Relaxed structures from a DFT study of Ga on W's site at the 1/2⟨111⟩ edge dislocation in W (Im-3m)

They can include metastable forms and reference structures, such as a clean host or a free molecule. Learned potentials proposed many of the starting structures, and made any amorphous part.

The defect in the dipole's cell (GaW608), relaxed in PBEsol with the first 428 atoms held:
609
Lattice="39.8148 0 0 0.4843 31.2347 -2.5757 0 0 7.7272" pbc="T T T"
W 0.711 15.689 -1.291
W 3.355 15.82 -1.294
W 16.659 15.759 -1.286
W 6.01 15.929 -1.294
W 14.012 15.882 -1.284
W 8.679 15.984 -1.291
W 11.351 15.967 -1.287
W 0.592 20.234 -1.29
W 3.272 20.339 -1.292
W 16.762 20.297 -1.286
W 5.967 20.417 -1.292
W 11.377 20.444 -1.288
W 14.076 20.389 -1.286
W 8.672 20.455 -1.29
W 0.388 24.712 -1.285
W 3.152 24.807 -1.289
W 16.925 24.777 -1.291
W 5.909 24.88 -1.291
W 8.663 24.918 -1.29
W 11.415 24.911 -1.289
W 14.168 24.861 -1.289
W 22.781 28.905 -1.29
W 19.92 29.047 -1.291
W 37.164 28.962 -1.287
W 40.011 29.091 -1.287
W 3.028 29.21 -1.289
W 17.08 29.177 -1.29
W 5.849 29.31 -1.29
W 14.257 29.289 -1.29
W 8.653 29.368 -1.291
W 11.45 29.361 -1.29
W 5.374 9.097 -0.057
W 7.901 9.272 -0.063
W 0.574 0.068 -0.001
W 17.627 0.074 -0.002
W 3.426 0.197 -0.001
W 14.772 0.211 -0.003
W 6.273 0.311 -0.003
W 11.928 0.324 0
W 9.102 0.365 -0.002
W 26.237 4.12 -0.001
W 29.012 4.095 0
W 31.789 4.123 0.001
W 23.455 4.192 0
W 34.573 4.195 0
W 20.657 4.295 0.002
W 37.372 4.295 -0.003
W 0.37 4.408 -0.006
W 17.84 4.415 0.005
W 3.21 4.536 -0.01
W 14.991 4.553 0.006
W 6.105 4.687 -0.01
W 12.079 4.715 -0.001
W 9.093 4.819 0
W 23.569 8.638 -0.002
W 26.292 8.576 -0.002
W 29.019 8.553 -0.001
W 31.748 8.574 0.001
W 34.474 8.634 0.002
W 20.855 8.729 0.001
W 37.193 8.722 -0.002
W 18.154 8.838 0.008
W 39.901 8.827 -0.008
W 2.76 8.949 -0.023
W 15.489 8.968 0.026
W 10.375 9.293 0.041
W 18.364 13.384 -0.001
W 39.701 13.363 0
W 2.523 13.502 -0.004
W 15.731 13.528 0.002
W 5.157 13.643 -0.005
W 7.801 13.742 -0.004
W 13.098 13.666 0.002
W 10.452 13.753 0
W 2.43 18.047 -0.005
W 5.097 18.148 -0.005
W 15.82 18.071 0.002
W 7.779 18.21 -0.003
W 10.468 18.217 0
W 13.151 18.166 0.002
W 2.308 22.552 -0.002
W 5.031 22.632 -0.004
W 15.933 22.578 -0.001
W 7.758 22.681 -0.003
W 10.486 22.687 -0.001
W 13.212 22.651 0
W 18.875 26.91 -0.005
W 39.164 26.873 0.003
W 2.158 26.983 0
W 16.072 27.02 -0.002
W 4.952 27.076 -0.002
W 7.733 27.134 -0.003
W 10.508 27.145 -0.002
W 13.285 27.104 -0.001
W 27.611 30.897 -0.001
W 30.434 30.887 0.001
W 24.773 30.992 0
W 33.269 30.965 0
W 21.919 31.124 0
W 36.119 31.087 -0.002
W 38.972 31.217 -0.001
W 12.895 9.13 0.063
W 7.845 6.914 1.249
W 25.276 1.925 1.288
W 28.078 1.872 1.288
W 30.875 1.887 1.288
W 22.458 2.027 1.288
W 33.685 1.962 1.288
W 36.509 2.071 1.286
W 19.623 2.152 1.289
W 39.346 2.193 1.285
W 2.385 2.325 1.284
W 16.77 2.29 1.288
W 13.895 2.44 1.286
W 5.261 2.468 1.286
W 8.141 2.579 1.282
W 11.014 2.568 1.288
W 28.098 6.325 1.287
W 30.85 6.332 1.288
W 22.591 6.436 1.289
W 25.346 6.362 1.287
W 33.605 6.383 1.288
W 19.829 6.534 1.292
W 36.365 6.465 1.286
W 17.058 6.646 1.3
W 39.13 6.564 1.281
W 2.091 6.674 1.271
W 4.908 6.789 1.259
W 14.248 6.765 1.31
W 11.331 6.902 1.325
W 36.219 10.936 1.29
W 20.054 11.022 1.287
W 38.894 11.047 1.287
W 17.401 11.149 1.293
W 1.731 11.175 1.279
W 4.355 11.326 1.27
W 14.775 11.3 1.302
W 6.958 11.479 1.267
W 9.565 11.543 1.288
W 12.173 11.461 1.306
W 1.592 15.734 1.284
W 17.539 15.714 1.289
W 14.896 15.844 1.292
W 4.239 15.86 1.281
W 12.24 15.945 1.29
W 6.899 15.955 1.283
W 9.57 15.986 1.287
W 1.483 20.271 1.284
W 17.653 20.261 1.288
W 4.169 20.369 1.283
W 6.868 20.435 1.285
W 12.278 20.431 1.289
W 14.973 20.361 1.29
W 9.574 20.457 1.287
W 1.309 24.746 1.289
W 17.845 24.745 1.283
W 4.072 24.835 1.286
W 15.086 24.836 1.286
W 6.828 24.898 1.285
W 9.58 24.921 1.286
W 12.332 24.899 1.287
W 35.253 28.87 1.289
W 20.871 29.001 1.285
W 38.115 29.006 1.289
W 1.141 29.131 1.288
W 18.025 29.135 1.285
W 3.97 29.246 1.286
W 6.786 29.336 1.285
W 12.383 29.343 1.285
W 15.196 29.255 1.286
W 9.586 29.374 1.285
W 3.644 8.994 2.544
W 6.228 9.16 2.504
W 8.746 9.3 2.54
W 18.579 0.028 2.575
W 1.525 0.112 2.575
W 4.377 0.238 2.574
W 15.724 0.166 2.573
W 7.218 0.338 2.571
W 12.874 0.291 2.574
W 10.042 0.362 2.574
W 27.163 4.106 2.575
W 29.937 4.099 2.576
W 32.716 4.143 2.576
W 24.384 4.164 2.575
W 35.505 4.226 2.575
W 21.591 4.258 2.577
W 38.308 4.331 2.572
W 1.313 4.449 2.568
W 18.781 4.373 2.579
W 15.946 4.505 2.583
W 4.167 4.583 2.566
W 7.089 4.737 2.574
W 13.058 4.661 2.581
W 10.076 4.81 2.566
W 24.476 8.614 2.573
W 27.2 8.563 2.574
W 29.928 8.555 2.576
W 32.656 8.59 2.577
W 21.758 8.696 2.575
W 35.381 8.661 2.577
W 19.052 8.8 2.581
W 38.098 8.755 2.572
W 0.982 8.865 2.564
W 16.375 8.921 2.593
W 13.754 9.07 2.625
W 11.222 9.255 2.642
W 19.244 13.339 2.574
W 37.936 13.276 2.577
W 0.766 13.408 2.574
W 16.608 13.479 2.577
W 3.401 13.55 2.571
W 13.976 13.623 2.578
W 6.037 13.683 2.571
W 11.336 13.732 2.577
W 8.685 13.758 2.573
W 0.66 17.966 2.572
W 16.705 18.033 2.577
W 3.317 18.084 2.57
W 14.043 18.138 2.578
W 5.99 18.174 2.571
W 8.675 18.219 2.573
W 11.364 18.205 2.576
W 0.498 22.487 2.577
W 16.838 22.548 2.574
W 3.215 22.581 2.572
W 14.12 22.63 2.576
W 5.939 22.653 2.572
W 8.667 22.688 2.573
W 11.395 22.68 2.575
W 19.814 26.871 2.57
W 40.102 26.911 2.577
W 3.09 27.016 2.574
W 17.005 26.986 2.572
W 5.88 27.1 2.573
W 8.658 27.144 2.573
W 11.433 27.137 2.574
W 14.212 27.08 2.574
W 28.553 30.881 2.576
W 31.377 30.904 2.578
W 25.72 30.953 2.575
W 34.218 31.004 2.575
W 22.871 31.078 2.576
W 37.07 31.13 2.574
W 20.015 31.216 2.575
W 3.022 6.712 3.841
W 5.87 6.835 3.829
W 5.223 11.382 3.842
W 7.826 11.514 3.846
W 26.212 1.9 3.864
W 29.01 1.869 3.864
W 31.81 1.906 3.864
W 23.399 1.989 3.863
W 34.625 1.996 3.863
W 20.57 2.109 3.864
W 37.454 2.111 3.861
W 0.48 2.236 3.86
W 17.724 2.243 3.864
W 3.342 2.372 3.86
W 14.856 2.39 3.862
W 6.223 2.512 3.862
W 11.973 2.532 3.86
W 9.099 2.584 3.859
W 26.263 6.345 3.862
W 29.015 6.322 3.863
W 31.768 6.345 3.864
W 23.51 6.408 3.863
W 34.524 6.407 3.863
W 20.75 6.499 3.866
W 37.286 6.497 3.86
W 0.238 6.599 3.854
W 17.984 6.607 3.872
W 15.193 6.724 3.884
W 8.96 6.919 3.85
W 12.319 6.864 3.899
W 20.943 10.983 3.861
W 37.113 10.971 3.865
W 18.283 11.105 3.866
W 39.78 11.088 3.86
W 2.609 11.222 3.852
W 15.648 11.246 3.874
W 13.041 11.413 3.883
W 10.437 11.53 3.874
W 39.646 15.643 3.862
W 18.419 15.668 3.863
W 2.473 15.778 3.858
W 15.778 15.802 3.867
W 5.124 15.897 3.857
W 13.127 15.916 3.867
W 7.788 15.974 3.86
W 10.46 15.981 3.864
W 2.377 20.306 3.859
W 15.868 20.331 3.865
W 5.068 20.395 3.859
W 7.77 20.447 3.861
W 13.178 20.412 3.865
W 10.476 20.453 3.863
W 18.767 24.71 3.857
W 39.28 24.678 3.868
W 2.231 24.778 3.863
W 16.005 24.808 3.861
W 4.99 24.859 3.861
W 7.746 24.911 3.861
W 10.498 24.919 3.862
W 13.25 24.882 3.862
W 36.209 28.917 3.865
W 21.824 28.954 3.861
W 39.063 29.049 3.864
W 18.971 29.092 3.86
W 2.086 29.171 3.863
W 16.137 29.217 3.861
W 4.91 29.28 3.861
W 13.319 29.319 3.861
W 7.72 29.356 3.861
W 10.518 29.371 3.861
W 16.676 0.12 5.149
W 5.325 0.277 5.149
W 13.822 0.253 5.149
W 8.161 0.356 5.148
W 36.438 4.259 5.149
W 39.246 4.369 5.146
W 2.259 4.491 5.142
W 5.133 4.634 5.141
W 11.078 4.768 5.137
W 25.384 8.593 5.149
W 39.001 8.79 5.146
W 1.873 8.905 5.135
W 4.513 9.043 5.108
W 7.064 9.223 5.073
W 20.125 13.295 5.148
W 1.645 13.455 5.149
W 4.278 13.598 5.146
W 6.918 13.717 5.147
W 1.544 18.008 5.147
W 4.206 18.118 5.146
W 6.884 18.195 5.147
W 17.742 22.515 5.148
W 4.122 22.608 5.147
W 6.848 22.669 5.148
W 20.755 26.829 5.144
W 17.939 26.949 5.147
W 6.806 27.119 5.148
W 9.583 27.148 5.149
W 15.141 27.052 5.149
W 39.438 0.025 5.15
W 2.475 0.155 5.151
W 10.984 0.347 5.151
W 25.311 4.14 5.151
W 28.088 4.098 5.151
W 30.863 4.108 5.152
W 22.524 4.224 5.152
W 33.644 4.167 5.151
W 19.72 4.334 5.154
W 16.896 4.459 5.158
W 14.028 4.606 5.156
W 8.095 4.783 5.159
W 28.11 8.556 5.15
W 30.838 8.562 5.152
W 33.565 8.611 5.153
W 22.663 8.666 5.15
W 36.287 8.69 5.151
W 19.952 8.763 5.154
W 17.263 8.878 5.163
W 14.616 9.017 5.187
W 12.057 9.2 5.225
W 9.556 9.3 5.156
W 38.819 13.319 5.152
W 17.486 13.431 5.151
W 14.854 13.577 5.154
W 12.218 13.703 5.154
W 9.568 13.762 5.15
W 17.589 17.992 5.153
W 14.932 18.106 5.154
W 9.572 18.221 5.15
W 12.259 18.189 5.153
W 1.403 22.52 5.151
W 15.027 22.606 5.151
W 9.577 22.69 5.15
W 12.304 22.668 5.151
W 38.225 26.834 5.155
W 1.223 26.947 5.152
W 4.022 27.047 5.15
W 12.358 27.123 5.15
W 26.667 30.92 5.15
W 29.493 30.878 5.151
W 32.322 30.931 5.152
W 23.822 31.034 5.152
W 35.168 31.045 5.15
W 20.968 31.17 5.151
W 38.021 31.173 5.15
W 27.145 1.883 6.44
W 29.943 1.875 6.44
W 32.746 1.932 6.439
W 24.338 1.955 6.439
W 35.567 2.032 6.438
W 21.515 2.067 6.44
W 18.675 2.197 6.44
W 38.399 2.151 6.436
W 1.431 2.28 6.436
W 15.814 2.339 6.439
W 4.301 2.42 6.437
W 12.933 2.49 6.436
W 7.182 2.55 6.436
W 10.057 2.582 6.439
W 27.181 6.332 6.438
W 29.933 6.325 6.439
W 24.428 6.383 6.439
W 32.686 6.362 6.44
W 35.444 6.435 6.438
W 21.671 6.467 6.441
W 38.208 6.53 6.435
W 1.163 6.636 6.426
W 18.907 6.569 6.446
W 3.961 6.749 6.413
W 6.849 6.882 6.393
W 21.835 10.947 6.436
W 38.005 11.008 6.439
W 0.849 11.131 6.433
W 19.167 11.063 6.44
W 16.523 11.196 6.447
W 3.483 11.273 6.424
W 6.089 11.435 6.417
W 8.694 11.537 6.429
W 16.128 6.685 6.456
W 13.293 6.811 6.466
W 10.273 6.922 6.451
W 13.906 11.357 6.457
W 11.304 11.501 6.455
W 19.299 15.622 -1.289
W 27.311 19.743 -1.335
W 29.913 19.705 -1.259
W 32.503 19.808 -1.257
W 24.695 19.889 -1.306
W 22.077 20.048 -1.303
W 35.109 19.971 -1.274
W 37.746 20.111 -1.282
W 19.43 20.181 -1.29
W 28.301 24.314 -1.303
W 25.299 24.432 -1.318
W 34.635 24.495 -1.261
W 22.467 24.559 -1.308
W 37.432 24.605 -1.276
W 19.689 24.674 -1.297
W 28.537 28.659 -1.29
W 31.412 28.691 -1.287
W 25.663 28.753 -1.287
W 34.294 28.821 -1.287
W 31.743 24.349 -1.246
W 26.541 22.047 -0.082
W 29.024 13.026 0
W 31.713 13.048 0.001
W 23.665 13.139 -0.004
W 26.337 13.055 -0.002
W 34.389 13.126 0.002
W 37.052 13.235 0.002
W 21.007 13.253 -0.003
W 26.378 17.54 -0.005
W 29.028 17.48 0
W 31.68 17.525 0.005
W 34.315 17.646 0.005
W 23.745 17.669 -0.007
W 21.113 17.814 -0.003
W 36.949 17.788 0.002
W 18.473 17.949 0.001
W 39.592 17.923 -0.002
W 29.04 21.95 -0.009
W 23.982 22.228 -0.042
W 34.08 22.2 0.045
W 36.721 22.337 0.017
W 21.335 22.366 -0.016
W 18.645 22.48 -0.005
W 39.409 22.451 0.004
W 27.518 26.474 0.014
W 30.499 26.458 -0.013
W 24.569 26.637 -0.007
W 33.46 26.607 0.008
W 21.699 26.785 -0.009
W 36.337 26.751 0.009
W 31.529 22.022 0.083
W 25.418 10.833 1.284
W 28.121 10.79 1.287
W 30.826 10.797 1.288
W 33.529 10.847 1.291
W 22.728 10.914 1.284
W 25.476 15.337 1.283
W 28.133 15.262 1.283
W 30.807 15.27 1.291
W 33.47 15.349 1.294
W 22.819 15.443 1.281
W 36.122 15.465 1.292
W 20.179 15.577 1.285
W 38.765 15.599 1.288
W 28.149 19.715 1.257
W 30.751 19.729 1.332
W 25.559 19.832 1.256
W 33.368 19.862 1.307
W 22.952 19.999 1.274
W 35.984 20.02 1.303
W 20.315 20.139 1.281
W 38.631 20.154 1.289
W 29.657 24.316 1.299
W 26.279 24.371 1.251
W 32.729 24.406 1.322
W 23.402 24.521 1.263
W 35.573 24.531 1.309
W 20.612 24.637 1.276
W 38.357 24.642 1.296
W 26.623 28.711 1.288
W 29.498 28.657 1.291
W 32.371 28.729 1.287
W 23.74 28.853 1.286
W 27.379 21.965 2.507
W 24.845 22.182 2.517
W 27.232 13.04 2.573
W 29.921 13.027 2.576
W 24.554 13.108 2.572
W 32.605 13.071 2.577
W 21.891 13.213 2.572
W 35.279 13.159 2.578
W 27.275 17.537 2.583
W 29.916 17.466 2.568
W 24.622 17.619 2.566
W 32.559 17.564 2.58
W 35.193 17.695 2.582
W 21.992 17.768 2.572
W 37.83 17.833 2.576
W 19.353 17.904 2.575
W 29.851 21.951 2.613
W 32.361 22.081 2.65
W 34.948 22.246 2.61
W 22.224 22.32 2.556
W 19.545 22.444 2.568
W 37.613 22.377 2.587
W 28.52 26.427 2.583
W 31.506 26.502 2.579
W 25.537 26.581 2.567
W 22.65 26.739 2.567
W 34.428 26.659 2.584
W 37.282 26.793 2.582
W 26.408 19.785 3.838
W 23.826 19.945 3.843
W 27.26 24.335 3.82
W 24.348 24.479 3.837
W 21.538 24.598 3.848
W 26.318 10.814 3.861
W 29.022 10.788 3.863
W 31.727 10.809 3.865
W 23.624 10.884 3.859
W 34.426 10.875 3.867
W 26.356 15.299 3.856
W 29.027 15.255 3.863
W 31.698 15.288 3.87
W 23.703 15.403 3.857
W 34.356 15.385 3.869
W 21.059 15.532 3.86
W 37.003 15.509 3.866
Ga 29.03 19.676 3.861
W 31.654 19.764 3.889
W 34.237 19.918 3.885
W 21.193 20.095 3.856
W 36.867 20.068 3.871
W 18.545 20.221 3.862
W 39.515 20.194 3.864
W 30.756 24.32 3.903
W 33.685 24.452 3.892
W 36.504 24.567 3.88
W 27.582 28.673 3.861
W 30.453 28.661 3.868
W 24.701 28.803 3.863
W 33.333 28.774 3.864
W 25.446 13.081 5.149
W 22.777 13.174 5.148
W 30.783 17.524 5.144
W 25.5 17.581 5.146
W 22.868 17.72 5.144
W 28.218 21.958 5.103
W 25.708 22.113 5.082
W 23.111 22.274 5.12
W 20.442 22.406 5.141
W 29.502 26.417 5.148
W 26.516 26.525 5.147
W 23.604 26.691 5.143
W 28.128 13.03 5.15
W 30.817 13.034 5.153
W 33.499 13.096 5.154
W 36.166 13.196 5.154
W 28.14 17.471 5.159
W 33.438 17.597 5.16
W 36.07 17.743 5.154
W 20.233 17.86 5.15
W 38.711 17.878 5.152
W 30.688 21.943 5.212
W 33.217 22.154 5.215
W 35.832 22.291 5.173
W 38.51 22.415 5.159
W 32.489 26.555 5.161
W 35.384 26.706 5.16
W 27.218 10.8 6.438
W 29.923 10.789 6.439
W 32.628 10.827 6.442
W 24.519 10.855 6.435
W 35.323 10.904 6.442
W 27.246 15.277 6.436
W 29.92 15.259 6.444
W 32.579 15.323 6.443
W 24.586 15.365 6.432
W 35.24 15.423 6.445
W 21.938 15.486 6.434
W 37.884 15.554 6.441
